Relaxed structures: Cmcm ScSi(010) on P41212 TeO2(100)

8 cells of ScSi(010) on 3 of TeO2(100), with [100] along [001]; the film is strained by −2.2% and −4.7% in the plane and +1.4% along its normal. The learned potential PET-MAD placed the film on the substrate, for up to three pairs of terminations. DFT then relaxed up to 6 Å on each side of the interface, with the rest of the substrate held and the rest of the film rigid, and the same atoms of each slab alone.

The interface (96 O, 48 Sc, 48 Si and 48 Te atoms), relaxed in r2SCAN+rVV10:
240
Lattice="0 7.6001 0 -14.3277 0 0 0 0 48" pbc="T T F"
Te -9.652 7.51 7.184
Te -4.876 7.51 7.184
Te -0.1 7.51 7.184
O -11.146 6.397 7.359
O -6.37 6.397 7.359
O -1.594 6.397 7.359
O -10.268 1.507 7.921
O -5.492 1.507 7.921
O -0.716 1.507 7.921
O -12.676 4.142 8.155
O -7.9 4.142 8.155
O -3.124 4.142 8.155
O -13.444 6.99 8.743
O -8.668 6.99 8.743
O -3.892 6.99 8.743
Te -12.086 5.553 9.14
Te -7.31 5.553 9.14
Te -2.534 5.553 9.14
Te -11.851 2.028 9.393
Te -7.075 2.028 9.393
Te -2.299 2.028 9.393
O -10.704 3.411 9.977
O -5.928 3.411 9.977
O -1.153 3.411 9.977
O -11.209 0.584 10.482
O -6.433 0.584 10.482
O -1.657 0.584 10.482
O -13.604 5.252 10.575
O -8.828 5.252 10.575
O -4.053 5.252 10.575
O -13.086 2.409 11.038
O -8.31 2.409 11.038
O -3.534 2.409 11.038
Te -14.211 3.823 11.643
Te -9.435 3.823 11.643
Te -4.66 3.823 11.643
Te -9.685 0.014 11.804
Te -4.909 0.014 11.804
Te -0.133 0.014 11.804
O -10.81 6.19 12.353
O -6.035 6.19 12.353
O -1.259 6.19 12.353
O -12.596 4.289 12.904
O -7.82 4.289 12.904
O -3.044 4.289 12.904
O -10.208 1.411 12.981
O -5.432 1.411 12.981
O -0.656 1.411 12.981
O -13.172 7.111 13.48
O -8.396 7.111 13.48
O -3.62 7.111 13.48
Te -12.049 5.7 14.027
Te -7.273 5.7 14.027
Te -2.497 5.7 14.027
Te -11.831 1.9 14.245
Te -7.055 1.9 14.245
Te -2.279 1.9 14.245
O -10.707 3.311 14.793
O -5.931 3.311 14.793
O -1.155 3.311 14.793
O -13.671 5.211 15.291
O -8.895 5.211 15.291
O -4.119 5.211 15.291
O -11.283 0.489 15.369
O -6.507 0.489 15.369
O -1.731 0.489 15.369
O -13.095 2.389 15.868
O -8.319 2.389 15.868
O -3.543 2.389 15.868
Te -14.218 3.8 16.415
Te -9.443 3.8 16.415
Te -4.667 3.8 16.415
Te -9.661 0 16.633
Te -4.885 0 16.633
Te -0.109 0 16.633
O -10.784 6.189 17.181
O -6.008 6.189 17.181
O -1.233 6.189 17.181
O -12.596 4.289 17.68
O -7.82 4.289 17.68
O -3.044 4.289 17.68
O -10.208 1.411 17.757
O -5.432 1.411 17.757
O -0.656 1.411 17.757
O -13.172 7.111 18.256
O -8.396 7.111 18.256
O -3.62 7.111 18.256
Te -12.049 5.7 18.803
Te -7.273 5.7 18.803
Te -2.497 5.7 18.803
Te -11.831 1.9 19.021
Te -7.055 1.9 19.021
Te -2.279 1.9 19.021
O -10.707 3.311 19.569
O -5.931 3.311 19.569
O -1.155 3.311 19.569
O -11.283 0.489 20.145
O -6.507 0.489 20.145
O -1.731 0.489 20.145
O -13.671 5.211 20.067
O -8.895 5.211 20.067
O -4.119 5.211 20.067
O -13.106 2.384 20.67
O -8.234 2.435 20.655
O -3.534 2.435 20.693
Te -14.233 3.804 21.197
Te -9.428 3.79 21.245
Te -4.736 3.823 21.176
Te -9.615 0.004 21.317
Te -4.836 7.539 21.429
Te -0.128 7.554 21.534
O -5.928 6.139 21.917
O -1.279 6.117 21.991
O -10.821 6.223 22.008
O -10.029 1.485 22.344
O -12.76 4.385 22.546
O -3.228 4.409 22.491
O -5.521 1.4 22.575
O -0.764 1.315 22.721
O -7.988 4.238 22.668
O -8.337 7.048 22.887
O -13.284 7.015 23.144
O -3.615 7.16 23.072
Te -7.214 1.591 23.535
Te -11.922 5.742 23.558
Te -2.493 5.697 23.634
Te -11.826 1.961 23.689
Te -2.286 2.128 23.718
Te -7.323 5.68 23.786
O -10.782 3.447 24.128
O -1.282 3.654 24.069
O -10.921 0.498 24.634
O -6.737 0.201 24.748
O -6.588 2.758 24.903
O -2.085 1.19 25.323
O -12.942 1.969 25.279
O -8.529 5.627 25.282
Te -4.359 4.313 25.797
Sc -11.872 0.747 26.355
Sc -6.587 1.374 26.445
O -12.536 6.555 26.504
O -8.556 0.678 26.829
O -4.804 0.91 26.866
Te -10.548 3.68 26.904
Te -0.33 3.679 26.904
Sc -3.098 1.638 27.015
O -3.429 5.652 27.034
Sc -8.791 6.347 27.043
Sc -12.647 5.556 28.083
Sc -5.061 5.591 28.342
Sc -1.942 5.543 28.432
Sc -9.013 1.706 28.498
Si -7.102 3.624 29.076
Si -10.745 7.37 29.169
Si -7.037 7.382 29.202
Si -0.084 7.587 29.192
Si -3.461 0.053 29.325
Si -0.027 3.322 29.347
Si -3.539 3.399 29.257
Si -10.733 3.657 29.418
Si -5.368 3.549 30.686
Si -8.85 3.661 30.743
Si -8.901 7.326 30.652
Si -12.553 7.389 30.673
Si -12.553 3.563 30.789
Si -1.781 3.607 30.807
Si -5.315 7.419 30.753
Si -1.744 7.366 30.843
Sc -14.321 1.645 31.447
Sc -10.681 1.657 31.378
Sc -7.158 1.682 31.369
Sc -14.294 5.498 31.421
Sc -10.762 5.521 31.407
Sc -7.053 5.498 31.399
Sc -3.582 5.477 31.408
Sc -3.535 1.703 31.468
Sc -12.501 3.584 33.539
Sc -8.92 3.584 33.539
Sc -5.338 3.584 33.539
Sc -1.756 3.584 33.539
Sc -12.501 7.384 33.539
Sc -8.92 7.384 33.539
Sc -5.338 7.384 33.539
Sc -1.756 7.384 33.539
Si -14.293 1.684 34.172
Si -10.711 1.684 34.172
Si -7.129 1.684 34.172
Si -3.547 1.684 34.172
Si -14.293 5.484 34.172
Si -10.711 5.484 34.172
Si -7.129 5.484 34.172
Si -3.547 5.484 34.172
Si -12.502 1.684 35.761
Si -8.92 1.684 35.761
Si -5.338 1.684 35.761
Si -1.756 1.684 35.761
Si -12.502 5.484 35.761
Si -8.92 5.484 35.761
Si -5.338 5.484 35.761
Si -1.756 5.484 35.761
Sc -14.293 3.584 36.394
Sc -10.711 3.584 36.394
Sc -7.129 3.584 36.394
Sc -3.547 3.584 36.394
Sc -14.293 7.384 36.394
Sc -10.711 7.384 36.394
Sc -7.129 7.384 36.394
Sc -3.547 7.384 36.394
Sc -12.505 1.685 38.512
Sc -8.924 1.685 38.512
Sc -5.341 1.685 38.512
Sc -1.76 1.685 38.512
Sc -12.505 5.485 38.512
Sc -8.924 5.485 38.512
Sc -5.341 5.485 38.512
Sc -1.76 5.485 38.512
Si -14.297 3.585 39.16
Si -10.715 3.585 39.16
Si -7.133 3.585 39.16
Si -3.551 3.585 39.16
Si -14.297 7.385 39.16
Si -10.715 7.385 39.16
Si -7.133 7.385 39.16
Si -3.551 7.385 39.16
Si -12.505 3.587 40.739
Si -8.923 3.587 40.739
Si -5.341 3.587 40.739
Si -1.759 3.587 40.739
Si -12.505 7.388 40.739
Si -8.923 7.388 40.739
Si -5.341 7.388 40.739
Si -1.759 7.388 40.739
Sc -14.298 1.688 41.278
Sc -10.716 1.688 41.278
Sc -7.134 1.688 41.278
Sc -3.552 1.688 41.278
Sc -14.298 5.488 41.278
Sc -10.716 5.488 41.278
Sc -7.134 5.488 41.278
Sc -3.552 5.488 41.278

The strained slab of Cmcm ScSi(010) alone (48 Sc and 48 Si atoms), relaxed in r2SCAN+rVV10:
96
Lattice="0 7.6001 0 -14.3277 0 0 0 0 25.92" pbc="T T F"
Sc -12.682 1.678 6.663
Sc -9.1 1.678 6.663
Sc -5.518 1.678 6.663
Sc -1.936 1.678 6.663
Sc -12.682 5.478 6.663
Sc -9.1 5.478 6.663
Sc -5.518 5.478 6.663
Sc -1.936 5.478 6.663
Si -10.891 3.578 7.129
Si -7.309 3.578 7.129
Si -3.727 3.578 7.129
Si -0.145 3.578 7.129
Si -10.891 7.378 7.129
Si -7.309 7.378 7.129
Si -3.727 7.378 7.13
Si -0.145 7.378 7.13
Si -12.682 3.578 8.763
Si -9.1 3.578 8.763
Si -5.518 3.578 8.763
Si -1.936 3.578 8.763
Si -12.682 7.378 8.763
Si -9.1 7.378 8.763
Si -5.518 7.378 8.763
Si -1.936 7.378 8.763
Sc -10.891 1.678 9.372
Sc -7.309 1.678 9.372
Sc -3.727 1.678 9.372
Sc -0.145 1.678 9.372
Sc -10.891 5.478 9.372
Sc -7.309 5.478 9.372
Sc -3.727 5.478 9.372
Sc -0.145 5.478 9.372
Sc -12.681 3.578 11.533
Sc -9.099 3.578 11.533
Sc -5.518 3.578 11.533
Sc -1.936 3.578 11.533
Sc -12.681 7.378 11.533
Sc -9.099 7.378 11.533
Sc -5.518 7.378 11.533
Sc -1.936 7.378 11.533
Si -10.891 1.678 12.166
Si -7.309 1.678 12.166
Si -3.727 1.678 12.166
Si -0.145 1.678 12.166
Si -10.891 5.478 12.166
Si -7.309 5.478 12.166
Si -3.727 5.478 12.166
Si -0.145 5.478 12.166
Si -12.682 1.678 13.755
Si -9.1 1.678 13.755
Si -5.518 1.678 13.755
Si -1.936 1.678 13.755
Si -12.682 5.478 13.755
Si -9.1 5.478 13.755
Si -5.518 5.478 13.755
Si -1.936 5.478 13.755
Sc -10.891 3.578 14.388
Sc -7.309 3.578 14.388
Sc -3.727 3.578 14.388
Sc -0.145 3.578 14.388
Sc -10.891 7.378 14.388
Sc -7.309 7.378 14.388
Sc -3.727 7.378 14.388
Sc -0.145 7.378 14.388
Sc -12.685 1.679 16.506
Sc -9.103 1.679 16.506
Sc -5.521 1.679 16.506
Sc -1.939 1.679 16.506
Sc -12.685 5.479 16.506
Sc -9.103 5.479 16.506
Sc -5.521 5.479 16.506
Sc -1.939 5.479 16.506
Si -10.895 3.579 17.154
Si -7.313 3.579 17.154
Si -3.731 3.579 17.154
Si -0.149 3.579 17.154
Si -10.895 7.379 17.154
Si -7.313 7.379 17.154
Si -3.731 7.379 17.154
Si -0.149 7.379 17.154
Si -12.685 3.581 18.733
Si -9.103 3.581 18.733
Si -5.521 3.581 18.733
Si -1.939 3.581 18.733
Si -12.685 7.381 18.733
Si -9.103 7.381 18.733
Si -5.521 7.381 18.733
Si -1.939 7.381 18.733
Sc -10.895 1.681 19.273
Sc -7.314 1.681 19.273
Sc -3.732 1.681 19.273
Sc -0.15 1.681 19.273
Sc -10.895 5.481 19.273
Sc -7.314 5.481 19.273
Sc -3.732 5.481 19.273
Sc -0.15 5.481 19.273
